Relaxed structures from a DFT study of CH2CH adsorbed on Ni-terminated δ-Ni2Si(100) (axes b < a < c)

They can include metastable forms and reference structures, such as a clean host or a free molecule. Learned potentials proposed many of the starting structures, and made any amorphous part.

A slab (C2H3Ni48Si24), relaxed in rev-vdW-DF2 with the first 32 atoms held:
77
Lattice="10.2355 0 0 -0.551 10.2207 0 0 0 22.5" pbc="T T F"
Ni 0.311 1.679 6
Ni 7.85 4.234 6
Ni 5.154 6.789 6
Ni 2.457 9.344 6
Ni 4.737 0.949 6.646
Ni 2.041 3.504 6.646
Ni 9.58 6.059 6.646
Ni 6.883 8.614 6.646
Si 9.008 0.055 6.872
Si 6.311 2.61 6.872
Si 3.615 5.165 6.872
Si 0.918 7.72 6.872
Si 2.542 1.332 7.232
Si -0.155 3.887 7.232
Si 7.384 6.443 7.232
Si 4.687 8.998 7.232
Ni 8.507 2.226 7.459
Ni 5.81 4.782 7.459
Ni 3.114 7.337 7.459
Ni 0.417 9.892 7.459
Ni 6.777 0.401 8.104
Ni 4.081 2.956 8.104
Ni 1.384 5.511 8.104
Ni 8.923 8.067 8.104
Ni 0.762 2.154 8.508
Ni 8.3 4.709 8.508
Ni 5.604 7.264 8.508
Ni 2.907 9.819 8.508
Ni 9.268 0.329 9.154
Ni 6.571 2.884 9.154
Ni 3.874 5.439 9.154
Ni 1.178 7.994 9.154
Si 4.998 1.218 9.333
Si 2.297 3.781 9.342
Si 9.841 6.33 9.344
Si 7.136 8.888 9.324
Si 8.727 2.462 9.794
Si 6.028 5.027 9.793
Si 3.335 7.573 9.782
Si 0.654 10.124 9.791
Ni 2.774 1.584 9.905
Ni 0.069 4.126 9.92
Ni 7.62 6.688 9.906
Ni 4.922 9.246 9.956
Ni 4.495 3.39 10.535
Ni 1.777 5.929 10.523
Ni 9.343 8.501 10.533
Ni 7.193 0.841 10.575
Ni 0.351 1.705 11.039
Ni 7.874 4.277 11.042
Ni 5.193 6.859 11.062
Ni 2.528 9.399 11.062
Ni 6.86 8.627 11.54
Ni 4.756 0.925 11.558
Ni 2.009 3.469 11.568
Ni 9.541 6.032 11.574
Si 8.975 -0.001 12.201
Si 2.553 1.303 12.228
Ni 8.49 2.209 12.223
Si -0.177 3.868 12.249
Ni 5.768 4.766 12.214
Si 7.348 6.451 12.227
Ni 3.037 7.269 12.164
Ni 0.412 9.849 12.216
Si 6.259 2.562 12.267
Si 3.531 5.082 12.282
Si 0.824 7.629 12.302
Si 4.614 8.932 12.326
Ni 4.045 2.92 12.881
Ni 1.331 5.454 12.9
Ni 8.87 8.042 12.885
Ni 6.814 0.403 12.988
C 5.251 9.222 14.075
H 5.878 8.418 14.48
H 4.912 0.909 14.624
C 5.73 0.201 14.784
H 6.28 0.321 15.721

A slab (C2H3Ni48Si24), relaxed in rev-vdW-DF2 with the first 32 atoms held:
77
Lattice="10.2355 0 0 -0.551 10.2207 0 0 0 22.5" pbc="T T F"
Ni 0.311 1.679 6
Ni 7.85 4.234 6
Ni 5.154 6.789 6
Ni 2.457 9.344 6
Ni 4.737 0.949 6.646
Ni 2.041 3.504 6.646
Ni 9.58 6.059 6.646
Ni 6.883 8.614 6.646
Si 9.008 0.055 6.872
Si 6.311 2.61 6.872
Si 3.615 5.165 6.872
Si 0.918 7.72 6.872
Si 2.542 1.332 7.232
Si -0.155 3.887 7.232
Si 7.384 6.443 7.232
Si 4.687 8.998 7.232
Ni 8.507 2.226 7.459
Ni 5.81 4.782 7.459
Ni 3.114 7.337 7.459
Ni 0.417 9.892 7.459
Ni 6.777 0.401 8.104
Ni 4.081 2.956 8.104
Ni 1.384 5.511 8.104
Ni 8.923 8.067 8.104
Ni 0.762 2.154 8.508
Ni 8.3 4.709 8.508
Ni 5.604 7.264 8.508
Ni 2.907 9.819 8.508
Ni 9.268 0.329 9.154
Ni 6.571 2.884 9.154
Ni 3.874 5.439 9.154
Ni 1.178 7.994 9.154
Si 9.828 6.327 9.245
Si 4.998 1.222 9.351
Si 2.309 3.773 9.364
Si 7.138 8.892 9.371
Si 8.73 2.457 9.794
Si 6.03 5.017 9.799
Si 3.345 7.571 9.784
Si 0.646 10.135 9.776
Ni 2.777 1.579 9.942
Ni 0.082 4.13 9.89
Ni 7.607 6.689 9.91
Ni 4.925 9.244 9.941
Ni 7.195 0.836 10.541
Ni 4.492 3.397 10.543
Ni 9.317 8.529 10.542
Ni 1.819 5.923 10.573
Ni 0.366 1.731 11.026
Ni 5.207 6.85 11.034
Ni 7.862 4.242 11.083
Ni 2.507 9.387 11.053
Ni 9.546 6.03 11.42
Ni 4.73 0.936 11.583
Ni 1.999 3.512 11.614
Ni 6.91 8.557 11.623
Si 0.895 7.684 11.989
Ni 8.501 2.153 12.229
Si -0.189 3.857 12.193
Ni 5.739 4.772 12.229
Si 7.381 6.395 12.242
Ni 3.113 7.3 12.221
Ni 0.389 9.887 12.198
Si 2.536 1.327 12.27
Si 6.263 2.556 12.283
Si 3.483 5.085 12.348
Si 4.689 8.984 12.269
Si 8.392 10.141 12.324
Ni 6.744 0.365 12.908
Ni 4.053 2.916 12.912
Ni 1.187 5.561 12.994
Ni 9.041 7.872 12.978
C 0.069 6.977 14.171
H 9.315 5.071 14.545
C -0.019 5.672 14.689
H 0.813 7.626 14.659
H 0.575 5.399 15.569

A slab (C2H3Ni48Si24), relaxed in rev-vdW-DF2 with the first 32 atoms held:
77
Lattice="10.2355 0 0 -0.551 10.2207 0 0 0 22.5" pbc="T T F"
Ni 0.311 1.679 6
Ni 7.85 4.234 6
Ni 5.154 6.789 6
Ni 2.457 9.344 6
Ni 4.737 0.949 6.646
Ni 2.041 3.504 6.646
Ni 9.58 6.059 6.646
Ni 6.883 8.614 6.646
Si 9.008 0.055 6.872
Si 6.311 2.61 6.872
Si 3.615 5.165 6.872
Si 0.918 7.72 6.872
Si 2.542 1.332 7.232
Si -0.155 3.887 7.232
Si 7.384 6.443 7.232
Si 4.687 8.998 7.232
Ni 8.507 2.226 7.459
Ni 5.81 4.782 7.459
Ni 3.114 7.337 7.459
Ni 0.417 9.892 7.459
Ni 6.777 0.401 8.104
Ni 4.081 2.956 8.104
Ni 1.384 5.511 8.104
Ni 8.923 8.067 8.104
Ni 0.762 2.154 8.508
Ni 8.3 4.709 8.508
Ni 5.604 7.264 8.508
Ni 2.907 9.819 8.508
Ni 9.268 0.329 9.154
Ni 6.571 2.884 9.154
Ni 3.874 5.439 9.154
Ni 1.178 7.994 9.154
Si 2.302 3.78 9.346
Si 9.84 6.334 9.349
Si 7.133 8.89 9.339
Si 5.001 1.214 9.36
Si 8.739 2.473 9.785
Si 6.029 5.027 9.791
Si 3.347 7.585 9.776
Si 0.652 10.13 9.785
Ni 2.778 1.58 9.923
Ni 0.089 4.144 9.924
Ni 7.613 6.689 9.92
Ni 4.918 9.239 9.976
Ni 7.19 0.846 10.527
Ni 4.508 3.369 10.534
Ni 9.317 8.514 10.523
Ni 1.858 6.003 10.585
Ni 0.346 1.708 11.037
Ni 7.862 4.269 11.039
Ni 5.141 6.848 11.033
Ni 2.519 9.354 11.028
Ni 4.717 0.915 11.608
Ni 2.007 3.457 11.571
Ni 9.517 6.01 11.571
Ni 6.875 8.608 11.578
Ni 8.483 2.207 12.196
Ni 5.758 4.771 12.202
Si 3.519 5.066 12.23
Si 0.817 7.616 12.174
Ni 0.407 9.843 12.179
Si 2.534 1.29 12.261
Si 6.241 2.574 12.289
Si -0.185 3.851 12.253
Si 7.331 6.446 12.256
Si 8.428 10.213 12.289
Ni 3.035 7.26 12.434
Si 4.743 9.029 12.361
Ni 6.818 0.439 12.886
Ni 4.032 2.92 12.901
Ni 1.292 5.426 12.909
Ni 8.894 8.019 12.886
C 4.206 8.089 13.885
H 4.943 7.378 14.279
H 2.232 8.913 14.276
C 2.913 8.068 14.406
H 2.66 7.38 15.218

A slab (C2H3Ni48Si24), relaxed in rev-vdW-DF2 with the first 32 atoms held:
77
Lattice="10.2355 0 0 -0.551 10.2207 0 0 0 22.5" pbc="T T F"
Ni 0.311 1.679 6
Ni 7.85 4.234 6
Ni 5.154 6.789 6
Ni 2.457 9.344 6
Ni 4.737 0.949 6.646
Ni 2.041 3.504 6.646
Ni 9.58 6.059 6.646
Ni 6.883 8.614 6.646
Si 9.008 0.055 6.872
Si 6.311 2.61 6.872
Si 3.615 5.165 6.872
Si 0.918 7.72 6.872
Si 2.542 1.332 7.232
Si -0.155 3.887 7.232
Si 7.384 6.443 7.232
Si 4.687 8.998 7.232
Ni 8.507 2.226 7.459
Ni 5.81 4.782 7.459
Ni 3.114 7.337 7.459
Ni 0.417 9.892 7.459
Ni 6.777 0.401 8.104
Ni 4.081 2.956 8.104
Ni 1.384 5.511 8.104
Ni 8.923 8.067 8.104
Ni 0.762 2.154 8.508
Ni 8.3 4.709 8.508
Ni 5.604 7.264 8.508
Ni 2.907 9.819 8.508
Ni 9.268 0.329 9.154
Ni 6.571 2.884 9.154
Ni 3.874 5.439 9.154
Ni 1.178 7.994 9.154
Si 2.289 3.767 9.245
Si 5.003 1.216 9.368
Si 9.833 6.34 9.368
Si 7.144 8.89 9.352
Si 8.723 2.463 9.8
Si 6.045 5.02 9.778
Si 3.336 7.584 9.781
Si 0.639 10.123 9.798
Ni 2.775 1.574 9.903
Ni 0.07 4.134 9.903
Ni 7.62 6.693 9.938
Ni 4.923 9.247 9.936
Ni 7.188 0.842 10.543
Ni 9.342 8.499 10.545
Ni 4.537 3.351 10.551
Ni 1.761 5.981 10.555
Ni 7.898 4.302 11.033
Ni 5.208 6.85 11.039
Ni 2.516 9.398 11.029
Ni 0.31 1.682 11.09
Ni 2.001 3.478 11.424
Ni 4.684 0.966 11.621
Ni 9.597 6.013 11.622
Ni 6.875 8.611 11.583
Si 3.612 5.162 11.858
Si 2.492 1.304 12.21
Ni 8.419 2.228 12.233
Si -0.171 3.846 12.222
Ni 5.805 4.755 12.217
Ni 3.087 7.339 12.218
Ni 0.411 9.809 12.231
Si 8.961 0.014 12.282
Si 7.384 6.438 12.267
Si 4.68 9.003 12.268
Si 6.154 2.539 12.364
Si 0.848 7.577 12.383
Ni 6.745 0.37 12.911
Ni 8.883 8.04 12.913
Ni 3.795 3.083 12.973
Ni 1.504 5.335 12.971
C 2.484 3.836 14.191
H 1.713 3.149 14.567
H 3.374 5.759 14.708
C 2.521 5.082 14.812
H 1.875 5.284 15.675

A slab (C2H3Ni48Si24), relaxed in rev-vdW-DF2 with the first 32 atoms held:
77
Lattice="10.2355 0 0 -0.551 10.2207 0 0 0 22.5" pbc="T T F"
Ni 0.311 1.679 6
Ni 7.85 4.234 6
Ni 5.154 6.789 6
Ni 2.457 9.344 6
Ni 4.737 0.949 6.646
Ni 2.041 3.504 6.646
Ni 9.58 6.059 6.646
Ni 6.883 8.614 6.646
Si 9.008 0.055 6.872
Si 6.311 2.61 6.872
Si 3.615 5.165 6.872
Si 0.918 7.72 6.872
Si 2.542 1.332 7.232
Si -0.155 3.887 7.232
Si 7.384 6.443 7.232
Si 4.687 8.998 7.232
Ni 8.507 2.226 7.459
Ni 5.81 4.782 7.459
Ni 3.114 7.337 7.459
Ni 0.417 9.892 7.459
Ni 6.777 0.401 8.104
Ni 4.081 2.956 8.104
Ni 1.384 5.511 8.104
Ni 8.923 8.067 8.104
Ni 0.762 2.154 8.508
Ni 8.3 4.709 8.508
Ni 5.604 7.264 8.508
Ni 2.907 9.819 8.508
Ni 9.268 0.329 9.154
Ni 6.571 2.884 9.154
Ni 3.874 5.439 9.154
Ni 1.178 7.994 9.154
Si 2.297 3.78 9.326
Si 7.144 8.886 9.316
Si 5.002 1.234 9.4
Si 9.836 6.329 9.35
Si 8.71 2.46 9.794
Si 6.039 4.998 9.792
Si 3.337 7.581 9.791
Si 0.658 10.125 9.788
Ni 2.773 1.582 9.924
Ni 0.074 4.128 9.915
Ni 7.611 6.688 9.922
Ni 4.922 9.245 9.919
Ni 4.446 3.415 10.535
Ni 1.79 5.961 10.533
Ni 9.354 8.497 10.528
Ni 7.183 0.794 10.57
Ni 7.913 4.304 11.026
Ni 2.563 9.447 11.043
Ni 0.321 1.695 11.054
Ni 5.178 6.773 11.065
Ni 1.983 3.479 11.541
Ni 6.856 8.568 11.531
Ni 4.801 0.982 11.649
Ni 9.557 6.034 11.588
Si 8.991 -0.001 12.124
Si 2.541 1.321 12.249
Ni 8.395 2.223 12.164
Ni 5.822 4.659 12.225
Si 3.571 5.136 12.19
Ni 3.058 7.344 12.198
Si 4.702 8.958 12.239
Ni 0.438 9.832 12.203
Si -0.192 3.85 12.25
Si 7.348 6.406 12.255
Si 0.822 7.612 12.333
Si 6.185 2.494 12.89
Ni 3.962 2.986 12.888
Ni 1.364 5.437 12.893
Ni 8.851 8.046 12.881
Ni 6.858 0.214 13.026
C 6.712 1.658 14.499
H 5.025 0.321 14.81
C 6.094 0.49 14.96
H 7.665 1.947 14.961
H 6.005 10.118 15.756
